Relaxed surfaces of Mg2Fe3Ni9P7 (P-6)

Miller indices refer to the conventional cell with roughly a = 9.0 Å, c = 3.5 Å. A slab's termination, or an adsorbate's site, needn't be the most stable one. Unless it was free, the lattice is the bulk crystal's, which may come from another functional.

A (12-31) slab (12 Fe, 8 Mg, 36 Ni and 28 P atoms), relaxed in RPBE with the first 42 atoms held:
84
Lattice="9.7878 0 0 -1.7158 11.41 0 0 0 22.5354" pbc="T T F"
P 8.217 0.462 9.44
Ni 1.398 6.575 9.611
P 2.411 8.665 9.599
Fe 4.611 4.751 9.718
P 5.708 6.743 9.761
Fe 0.386 1.451 10.049
Ni 0.323 4.17 9.984
Mg 5.086 9.489 9.98
Ni 7.864 2.671 10.067
Ni 6.074 0.892 10.187
Fe 2.187 10.856 10.174
Ni 7.709 7.812 10.262
Ni 7.856 10.333 10.286
Mg 3.178 2.278 10.36
Ni 0.341 8.889 10.521
Ni 7.155 5.185 10.576
Ni 3.676 7.018 10.608
P 2.589 4.933 10.655
P -0.444 6.476 10.74
P 5.741 3.151 10.752
P 0.124 11.345 10.815
P -0.3 2.834 11.72
Ni 2.67 8.947 11.891
P 3.682 11.038 11.88
Fe 5.882 7.123 11.998
P 6.979 9.115 12.041
Mg 8.073 0.451 12.26
Fe 1.657 3.823 12.33
Ni -0.653 5.043 12.348
Ni 1.594 6.542 12.264
Fe 5.174 1.818 12.454
Ni 7.345 3.265 12.467
Ni -0.807 10.184 12.543
Ni 1.056 1.295 12.566
Mg 4.449 4.65 12.64
Ni 1.612 11.261 12.801
P 3.86 7.305 12.935
Ni 8.426 7.557 12.856
Ni 4.947 9.39 12.889
P 7.013 5.523 13.032
P 0.827 8.849 13.021
P 3.111 2.308 13.095
P 5.211 9.583 7.107
P 1.06 6.304 7.35
Ni 0.17 4.28 7.401
P 4.471 4.311 7.454
Fe 3.376 2.42 7.657
Mg 3.783 7.128 7.671
Ni 6.611 0.274 7.846
Ni 8.882 1.909 7.854
Ni 3.105 9.898 7.913
Fe 7.096 10.41 7.917
Ni 6.348 5.431 7.981
Fe 0.897 8.405 7.981
Mg 0.199 11.281 8.009
Ni 6.435 7.971 8.062
P 1.269 2.517 8.223
P 7.999 4.016 8.239
Ni 2.431 4.69 8.316
P 4.509 0.743 8.397
Ni 5.888 2.841 8.415
Ni 8.814 6.355 8.428
P -1.203 8.879 8.437
P 0.946 5.229 14.122
Ni 3.851 11.336 14.224
P 6.627 2.014 14.283
Fe 7.17 9.458 14.287
P 0.22 0.062 14.391
Fe 2.986 6.157 14.513
Ni 2.866 8.927 14.516
Mg 9.336 2.862 14.569
Fe 6.397 4.186 14.64
Ni 0.679 7.392 14.601
Ni 8.515 5.718 14.734
Ni 2.144 1.117 14.801
Ni 2.396 3.693 14.753
Ni 7.93 0.346 14.918
Ni 4.498 2.349 14.896
Ni 0.031 9.898 14.931
Mg 5.729 7.028 14.972
P 8.418 7.938 15.243
P 5.133 9.735 15.202
P 1.944 11.009 15.244
P 4.378 4.665 15.348

A (12-31) slab (12 Fe, 8 Mg, 36 Ni and 28 P atoms), relaxed in RPBE with the first 49 atoms held:
84
Lattice="9.7878 0 0 -1.7158 11.41 0 0 0 22.5354" pbc="T T F"
P 4.378 4.665 5.938
P 8.418 7.938 6.043
P 1.944 11.009 6.042
P 5.133 9.735 6.084
Mg 5.729 7.028 6.313
Ni 7.93 0.346 6.368
Ni 4.498 2.349 6.389
Ni 0.031 9.898 6.354
Ni 2.144 1.117 6.484
Ni 2.396 3.693 6.532
Fe 6.397 4.186 6.646
Ni 8.515 5.718 6.551
Mg 9.336 2.862 6.717
Ni 0.679 7.392 6.684
Fe 2.986 6.157 6.772
Ni 2.866 8.927 6.769
P 0.22 0.062 6.895
P 6.627 2.014 7.003
Fe 7.17 9.458 6.998
Ni 3.851 11.336 7.061
P 0.946 5.229 7.163
P 3.111 2.308 8.19
P 7.013 5.523 8.254
P 0.827 8.849 8.265
P 3.86 7.305 8.351
Ni 8.426 7.557 8.43
Ni 4.947 9.39 8.397
Ni 1.612 11.261 8.484
Mg 4.449 4.65 8.645
Ni 1.056 1.295 8.719
Ni -0.807 10.184 8.743
Fe 5.174 1.818 8.831
Ni 7.345 3.265 8.818
Ni -0.653 5.043 8.938
Mg 8.073 0.451 9.025
Fe 1.657 3.823 8.956
Ni 1.594 6.542 9.021
P 6.979 9.115 9.244
Fe 5.882 7.123 9.288
Ni 2.67 8.947 9.394
P 3.682 11.038 9.406
P -0.3 2.834 9.565
P 5.741 3.151 10.534
P -0.444 6.476 10.545
P 0.124 11.345 10.47
P 2.589 4.933 10.631
Ni 7.155 5.185 10.71
Ni 3.676 7.018 10.677
Ni 0.341 8.889 10.764
Mg 3.167 2.257 10.991
Ni 7.697 7.828 11.007
Ni 7.875 10.344 10.986
Ni 6.094 0.901 11.073
Fe 2.193 10.844 11.149
Fe 0.421 1.466 11.239
Ni 7.88 2.733 11.209
Ni 0.388 4.172 11.257
Mg 5.09 9.529 11.374
Fe 4.579 4.737 11.542
P 5.707 6.712 11.52
Ni 1.422 6.556 11.633
P 2.396 8.658 11.701
P 8.241 0.518 11.908
Ni 8.81 6.358 12.842
P -1.208 8.872 12.836
P 4.516 0.739 12.906
Ni 5.887 2.841 12.865
Ni 2.436 4.682 12.979
P 1.285 2.521 13.081
P 7.988 4.033 13.063
Ni 6.429 7.96 13.216
Ni 6.328 5.431 13.301
Fe 0.887 8.391 13.299
Mg 0.201 11.272 13.284
Ni 6.609 0.264 13.439
Ni 8.895 1.959 13.445
Ni 3.108 9.884 13.394
Fe 7.094 10.394 13.367
Mg 3.784 7.121 13.616
Fe 3.385 2.411 13.663
P 4.47 4.309 13.828
Ni 0.17 4.291 13.863
P 1.066 6.3 13.913
P 5.218 9.574 14.2

A (12-31) slab with C added as an adsorbate (1 C, 12 Fe, 8 Mg, 36 Ni and 28 P atoms), relaxed in RPBE with the first 45 atoms held:
85
Lattice="9.7878 0 0 -1.7158 11.41 0 0 0 22.5354" pbc="T T F"
P 5.211 9.583 5.857
P 1.06 6.304 6.1
Ni 0.17 4.28 6.151
P 4.471 4.311 6.204
Fe 3.376 2.42 6.407
Mg 3.783 7.128 6.421
Ni 6.611 0.274 6.596
Ni 8.882 1.909 6.604
Ni 6.348 5.431 6.731
Fe 0.897 8.405 6.731
Ni 3.105 9.898 6.663
Fe 7.096 10.41 6.667
Ni 6.435 7.971 6.812
Mg 0.199 11.281 6.759
P 1.269 2.517 6.973
P 7.999 4.016 6.989
P 4.509 0.743 7.147
Ni 2.431 4.69 7.066
Ni 5.888 2.841 7.165
Ni 8.814 6.355 7.178
P -1.203 8.879 7.187
P 8.217 0.462 8.19
P 2.411 8.665 8.349
Ni 1.398 6.575 8.361
Fe 4.611 4.751 8.468
P 5.708 6.743 8.511
Ni 0.323 4.17 8.734
Mg 5.086 9.489 8.73
Fe 0.386 1.451 8.799
Ni 7.864 2.671 8.817
Ni 6.074 0.892 8.937
Fe 2.187 10.856 8.924
Ni 7.709 7.812 9.012
Ni 7.856 10.333 9.036
Mg 3.178 2.278 9.11
Ni 7.155 5.185 9.326
Ni 0.341 8.889 9.271
P 2.589 4.933 9.405
Ni 3.676 7.018 9.358
P 5.741 3.151 9.502
P -0.444 6.476 9.49
P 0.124 11.345 9.565
P -0.3 2.834 10.47
Ni 2.67 8.947 10.641
P 3.682 11.038 10.63
Fe 5.9 7.154 10.719
P 6.993 9.131 10.828
Mg 8.066 0.48 10.996
Ni 1.553 6.568 11.041
Fe 1.662 3.847 11.075
Ni -0.631 5.044 11.125
Fe 5.183 1.816 11.185
Ni 7.35 3.262 11.226
Ni 1.088 1.325 11.283
Ni -0.835 10.229 11.257
Mg 4.504 4.662 11.386
Ni 8.569 7.662 11.522
Ni 1.621 11.291 11.529
P 3.892 7.337 11.641
Ni 4.948 9.418 11.703
P 3.105 2.32 11.847
P 7.057 5.587 11.799
P 0.823 8.825 11.782
P 0.967 5.266 12.89
Ni 5.613 0.008 13.012
P 6.656 2.066 13.03
P 0.247 0.108 13.106
Fe 7.237 9.512 13.086
Mg -0.429 2.919 13.305
Fe 3.012 6.162 13.294
Fe 6.427 4.23 13.39
Ni 2.429 3.717 13.505
Ni 8.6 5.835 13.465
Ni 2.068 1.237 13.558
Ni 0.917 7.499 13.601
Ni 0.163 10.024 13.617
Ni 7.993 0.437 13.678
Ni 4.505 2.303 13.669
Mg 5.74 7.068 13.677
P 8.531 8.006 13.972
P 5.238 9.872 13.98
P 1.973 11.348 14.05
P 4.427 4.637 14.111
C 2.805 7.627 14.146
Ni 3.08 9.402 14.304

A (12-31) slab with C added as an adsorbate (1 C, 12 Fe, 8 Mg, 36 Ni and 28 P atoms), relaxed in RPBE with the first 45 atoms held:
85
Lattice="9.7878 0 0 -1.7158 11.41 0 0 0 22.5354" pbc="T T F"
P 5.211 9.583 5.857
P 1.06 6.304 6.1
Ni 0.17 4.28 6.151
P 4.471 4.311 6.204
Fe 3.376 2.42 6.407
Mg 3.783 7.128 6.421
Ni 6.611 0.274 6.596
Ni 8.882 1.909 6.604
Ni 6.348 5.431 6.731
Fe 0.897 8.405 6.731
Ni 3.105 9.898 6.663
Fe 7.096 10.41 6.667
Ni 6.435 7.971 6.812
Mg 0.199 11.281 6.759
P 1.269 2.517 6.973
P 7.999 4.016 6.989
P 4.509 0.743 7.147
Ni 2.431 4.69 7.066
Ni 5.888 2.841 7.165
Ni 8.814 6.355 7.178
P -1.203 8.879 7.187
P 8.217 0.462 8.19
P 2.411 8.665 8.349
Ni 1.398 6.575 8.361
Fe 4.611 4.751 8.468
P 5.708 6.743 8.511
Ni 0.323 4.17 8.734
Mg 5.086 9.489 8.73
Fe 0.386 1.451 8.799
Ni 7.864 2.671 8.817
Ni 6.074 0.892 8.937
Fe 2.187 10.856 8.924
Ni 7.709 7.812 9.012
Ni 7.856 10.333 9.036
Mg 3.178 2.278 9.11
Ni 7.155 5.185 9.326
Ni 0.341 8.889 9.271
P 2.589 4.933 9.405
Ni 3.676 7.018 9.358
P 5.741 3.151 9.502
P -0.444 6.476 9.49
P 0.124 11.345 9.565
P -0.3 2.834 10.47
Ni 2.67 8.947 10.641
P 3.682 11.038 10.63
Fe 5.895 7.154 10.739
P 7.003 9.127 10.8
Mg 8.083 0.479 10.979
Ni 1.598 6.52 10.999
Fe 1.657 3.819 11.089
Ni -0.622 5.044 11.143
Fe 5.17 1.8 11.17
Ni 7.331 3.276 11.242
Ni 1.053 1.302 11.319
Ni -0.82 10.197 11.26
Mg 4.448 4.66 11.397
Ni 1.601 11.237 11.514
Ni 8.475 7.591 11.573
Ni 4.965 9.453 11.621
P 3.894 7.344 11.693
P 7.056 5.566 11.757
P 0.855 8.834 11.802
P 3.094 2.268 11.886
P 1.006 5.238 12.849
P 6.616 1.976 12.983
Fe 7.172 9.454 13.034
Ni 3.807 11.322 12.99
P 0.197 0.081 13.126
Fe 3.038 6.139 13.235
Ni 2.913 8.885 13.282
Mg 9.291 2.863 13.432
Ni 0.701 7.383 13.379
Ni 2.394 3.684 13.518
Fe 6.567 4.179 13.522
Ni 7.904 0.321 13.62
Ni 2.152 1.077 13.56
Ni 4.552 2.455 13.617
Ni 8.545 5.739 13.576
Mg 5.72 7.048 13.692
Ni -0.017 9.891 13.678
P 5.132 9.732 13.948
P 8.445 7.99 14.009
P 1.918 10.923 13.995
P 4.376 4.667 14.135
C 7.8 4.425 14.612

A (12-31) slab (12 Fe, 8 Mg, 36 Ni and 28 P atoms), relaxed in RPBE with the first 45 atoms held:
84
Lattice="9.7878 0 0 -1.7158 11.41 0 0 0 22.5354" pbc="T T F"
P 5.211 9.583 5.857
P 1.06 6.304 6.1
Ni 0.17 4.28 6.151
P 4.471 4.311 6.204
Fe 3.376 2.42 6.407
Mg 3.783 7.128 6.421
Ni 6.611 0.274 6.596
Ni 8.882 1.909 6.604
Ni 6.348 5.431 6.731
Fe 0.897 8.405 6.731
Ni 3.105 9.898 6.663
Fe 7.096 10.41 6.667
Ni 6.435 7.971 6.812
Mg 0.199 11.281 6.759
P 1.269 2.517 6.973
P 7.999 4.016 6.989
P 4.509 0.743 7.147
Ni 2.431 4.69 7.066
Ni 5.888 2.841 7.165
Ni 8.814 6.355 7.178
P -1.203 8.879 7.187
P 8.217 0.462 8.19
P 2.411 8.665 8.349
Ni 1.398 6.575 8.361
Fe 4.611 4.751 8.468
P 5.708 6.743 8.511
Ni 0.323 4.17 8.734
Mg 5.086 9.489 8.73
Fe 0.386 1.451 8.799
Ni 7.864 2.671 8.817
Ni 6.074 0.892 8.937
Fe 2.187 10.856 8.924
Ni 7.709 7.812 9.012
Ni 7.856 10.333 9.036
Mg 3.178 2.278 9.11
Ni 7.155 5.185 9.326
Ni 0.341 8.889 9.271
P 2.589 4.933 9.405
Ni 3.676 7.018 9.358
P 5.741 3.151 9.502
P -0.444 6.476 9.49
P 0.124 11.345 9.565
P -0.3 2.834 10.47
Ni 2.67 8.947 10.641
P 3.682 11.038 10.63
Fe 5.892 7.155 10.73
P 7.008 9.125 10.805
Mg 8.075 0.476 10.998
Ni 1.554 6.533 11.001
Fe 1.658 3.824 11.077
Ni -0.639 5.028 11.117
Fe 5.175 1.814 11.181
Ni 7.346 3.239 11.224
Ni 1.06 1.307 11.315
Ni -0.813 10.209 11.258
Mg 4.451 4.672 11.408
Ni 8.514 7.612 11.525
Ni 1.611 11.25 11.516
Ni 4.966 9.447 11.629
P 3.89 7.347 11.714
P 7.037 5.557 11.786
P 0.86 8.836 11.811
P 3.089 2.279 11.874
P 0.958 5.236 12.875
P 6.627 2.025 13.031
Fe 7.185 9.473 13.036
Ni 3.851 11.35 12.981
P 0.225 0.07 13.131
Mg 9.339 2.872 13.315
Fe 2.999 6.165 13.258
Ni 2.888 8.932 13.275
Fe 6.408 4.204 13.383
Ni 0.703 7.391 13.392
Ni 2.403 3.702 13.506
Ni 8.523 5.753 13.476
Ni 2.148 1.106 13.563
Ni 4.507 2.362 13.639
Ni 7.937 0.361 13.661
Mg 5.75 7.04 13.731
Ni 0.037 9.905 13.672
P 8.432 7.955 13.98
P 5.15 9.754 13.954
P 1.953 11.005 14
P 4.39 4.675 14.098

A (12-31) slab with O added as an adsorbate (12 Fe, 8 Mg, 36 Ni, 1 O and 28 P atoms), relaxed in RPBE with the first 49 atoms held:
85
Lattice="9.7878 0 0 -1.7158 11.41 0 0 0 22.5354" pbc="T T F"
P 4.378 4.665 5.938
P 8.418 7.938 6.043
P 1.944 11.009 6.042
P 5.133 9.735 6.084
Mg 5.729 7.028 6.313
Ni 7.93 0.346 6.368
Ni 4.498 2.349 6.389
Ni 0.031 9.898 6.354
Ni 2.144 1.117 6.484
Ni 2.396 3.693 6.532
Fe 6.397 4.186 6.646
Ni 8.515 5.718 6.551
Mg 9.336 2.862 6.717
Ni 0.679 7.392 6.684
Fe 2.986 6.157 6.772
Ni 2.866 8.927 6.769
P 0.22 0.062 6.895
P 6.627 2.014 7.003
Fe 7.17 9.458 6.998
Ni 3.851 11.336 7.061
P 0.946 5.229 7.163
P 3.111 2.308 8.19
P 7.013 5.523 8.254
P 0.827 8.849 8.265
P 3.86 7.305 8.351
Ni 8.426 7.557 8.43
Ni 4.947 9.39 8.397
Ni 1.612 11.261 8.484
Mg 4.449 4.65 8.645
Ni 1.056 1.295 8.719
Ni -0.807 10.184 8.743
Fe 5.174 1.818 8.831
Ni 7.345 3.265 8.818
Ni -0.653 5.043 8.938
Mg 8.073 0.451 9.025
Fe 1.657 3.823 8.956
Ni 1.594 6.542 9.021
P 6.979 9.115 9.244
Fe 5.882 7.123 9.288
Ni 2.67 8.947 9.394
P 3.682 11.038 9.406
P -0.3 2.834 9.565
P 5.741 3.151 10.534
P -0.444 6.476 10.545
P 0.124 11.345 10.47
P 2.589 4.933 10.631
Ni 7.155 5.185 10.71
Ni 3.676 7.018 10.677
Ni 0.341 8.889 10.764
Mg 3.148 2.26 10.981
Ni 7.691 7.823 11
Ni 7.887 10.34 10.994
Ni 6.109 0.905 11.058
Fe 2.207 10.864 11.107
Fe 0.406 1.461 11.234
Ni 7.879 2.741 11.215
Ni 0.392 4.179 11.254
Mg 5.052 9.523 11.389
Fe 4.579 4.734 11.538
P 5.705 6.704 11.516
Ni 1.42 6.593 11.639
P 2.39 8.676 11.708
P 8.219 0.514 11.901
Ni 8.823 6.377 12.837
P -1.257 8.858 12.826
P 4.492 0.752 12.866
Ni 5.871 2.828 12.859
Ni 2.43 4.686 12.966
P 1.281 2.53 13.069
P 7.986 4.018 13.076
Ni 6.423 7.936 13.221
Ni 6.337 5.416 13.3
Fe 7.025 10.372 13.332
Ni 6.558 0.24 13.428
Ni 8.904 1.943 13.439
Fe 0.87 8.438 13.402
Ni 3 9.851 13.522
Mg 0.161 11.292 13.54
Fe 3.379 2.422 13.649
Mg 3.811 7.078 13.589
P 4.468 4.311 13.827
Ni 0.166 4.297 13.86
P 1.076 6.303 13.908
P 5.164 9.54 14.171
O 1.213 9.858 14.449

A (12-31) slab with O added as an adsorbate (12 Fe, 8 Mg, 36 Ni, 1 O and 28 P atoms), relaxed in RPBE with the first 45 atoms held:
85
Lattice="9.7878 0 0 -1.7158 11.41 0 0 0 22.5354" pbc="T T F"
P 5.211 9.583 5.857
P 1.06 6.304 6.1
Ni 0.17 4.28 6.151
P 4.471 4.311 6.204
Fe 3.376 2.42 6.407
Mg 3.783 7.128 6.421
Ni 6.611 0.274 6.596
Ni 8.882 1.909 6.604
Ni 6.348 5.431 6.731
Fe 0.897 8.405 6.731
Ni 3.105 9.898 6.663
Fe 7.096 10.41 6.667
Ni 6.435 7.971 6.812
Mg 0.199 11.281 6.759
P 1.269 2.517 6.973
P 7.999 4.016 6.989
P 4.509 0.743 7.147
Ni 2.431 4.69 7.066
Ni 5.888 2.841 7.165
Ni 8.814 6.355 7.178
P -1.203 8.879 7.187
P 8.217 0.462 8.19
P 2.411 8.665 8.349
Ni 1.398 6.575 8.361
Fe 4.611 4.751 8.468
P 5.708 6.743 8.511
Ni 0.323 4.17 8.734
Mg 5.086 9.489 8.73
Fe 0.386 1.451 8.799
Ni 7.864 2.671 8.817
Ni 6.074 0.892 8.937
Fe 2.187 10.856 8.924
Ni 7.709 7.812 9.012
Ni 7.856 10.333 9.036
Mg 3.178 2.278 9.11
Ni 7.155 5.185 9.326
Ni 0.341 8.889 9.271
P 2.589 4.933 9.405
Ni 3.676 7.018 9.358
P 5.741 3.151 9.502
P -0.444 6.476 9.49
P 0.124 11.345 9.565
P -0.3 2.834 10.47
Ni 2.67 8.947 10.641
P 3.682 11.038 10.63
Fe 5.892 7.141 10.733
P 7.004 9.123 10.803
Mg 8.085 0.485 10.987
Ni 1.598 6.52 10.995
Fe 1.656 3.825 11.083
Ni -0.627 5.038 11.128
Fe 5.168 1.796 11.162
Ni 7.329 3.271 11.228
Ni 1.052 1.305 11.318
Ni -0.823 10.199 11.259
Mg 4.461 4.661 11.412
Ni 1.6 11.235 11.514
Ni 8.432 7.566 11.607
Ni 4.965 9.45 11.619
P 3.893 7.343 11.689
P 7.042 5.556 11.79
P 0.856 8.861 11.802
P 3.088 2.275 11.872
P 1.007 5.26 12.847
P 6.618 2.002 12.979
Fe 7.173 9.481 13.033
Ni 3.806 11.343 12.987
P 0.2 0.099 13.133
Fe 3.029 6.188 13.265
Ni 2.912 8.905 13.279
Ni 0.699 7.414 13.363
Ni 2.425 3.721 13.496
Fe 6.572 4.203 13.53
Ni 7.901 0.34 13.63
Ni 2.167 1.095 13.555
Ni 4.552 2.473 13.581
Mg 9.338 2.852 13.551
Ni 8.552 5.779 13.562
Mg 5.716 7.105 13.695
Ni -0.026 9.907 13.685
P 5.13 9.757 13.946
P 8.428 7.994 14.011
P 1.919 10.926 13.999
P 4.436 4.709 14.086
O 8.141 4.165 14.488

A (12-31) slab with O added as an adsorbate (12 Fe, 8 Mg, 36 Ni, 1 O and 28 P atoms), relaxed in RPBE with the first 45 atoms held:
85
Lattice="9.7878 0 0 -1.7158 11.41 0 0 0 22.5354" pbc="T T F"
P 5.211 9.583 5.857
P 1.06 6.304 6.1
Ni 0.17 4.28 6.151
P 4.471 4.311 6.204
Fe 3.376 2.42 6.407
Mg 3.783 7.128 6.421
Ni 6.611 0.274 6.596
Ni 8.882 1.909 6.604
Ni 6.348 5.431 6.731
Fe 0.897 8.405 6.731
Ni 3.105 9.898 6.663
Fe 7.096 10.41 6.667
Ni 6.435 7.971 6.812
Mg 0.199 11.281 6.759
P 1.269 2.517 6.973
P 7.999 4.016 6.989
P 4.509 0.743 7.147
Ni 2.431 4.69 7.066
Ni 5.888 2.841 7.165
Ni 8.814 6.355 7.178
P -1.203 8.879 7.187
P 8.217 0.462 8.19
P 2.411 8.665 8.349
Ni 1.398 6.575 8.361
Fe 4.611 4.751 8.468
P 5.708 6.743 8.511
Ni 0.323 4.17 8.734
Mg 5.086 9.489 8.73
Fe 0.386 1.451 8.799
Ni 7.864 2.671 8.817
Ni 6.074 0.892 8.937
Fe 2.187 10.856 8.924
Ni 7.709 7.812 9.012
Ni 7.856 10.333 9.036
Mg 3.178 2.278 9.11
Ni 7.155 5.185 9.326
Ni 0.341 8.889 9.271
P 2.589 4.933 9.405
Ni 3.676 7.018 9.358
P 5.741 3.151 9.502
P -0.444 6.476 9.49
P 0.124 11.345 9.565
P -0.3 2.834 10.47
Ni 2.67 8.947 10.641
P 3.682 11.038 10.63
Fe 5.879 7.18 10.728
P 6.993 9.146 10.783
Mg 8.071 0.49 11.004
Ni 1.496 6.556 10.99
Fe 1.659 3.845 11.088
Ni -0.666 5.03 11.132
Fe 5.185 1.802 11.195
Ni 7.33 3.254 11.229
Ni -0.785 10.213 11.238
Ni 1.079 1.321 11.307
Mg 4.452 4.684 11.393
Ni 8.469 7.62 11.52
Ni 1.628 11.268 11.518
P 3.886 7.346 11.74
Ni 4.945 9.422 11.696
P 6.998 5.583 11.797
P 0.832 8.805 11.785
P 3.097 2.288 11.874
P 0.901 5.218 12.888
P 6.624 2.043 13.047
Fe 7.237 9.553 12.982
P 0.263 0.103 13.121
Ni 3.894 11.327 13.066
Fe 2.936 6.104 13.198
Ni 2.628 8.979 13.198
Mg 9.328 2.879 13.318
Fe 6.374 4.223 13.393
Ni 0.63 7.363 13.389
Ni 2.353 3.669 13.52
Ni 8.445 5.77 13.494
Ni 2.165 1.117 13.569
Ni 7.984 0.427 13.694
Ni 4.492 2.356 13.653
Ni 0.06 9.917 13.663
P 8.388 7.981 13.934
P 5.292 9.819 13.912
Mg 5.675 7.027 14.02
P 1.959 11.036 14.035
P 4.339 4.661 14.079
O 4.88 8.687 14.934
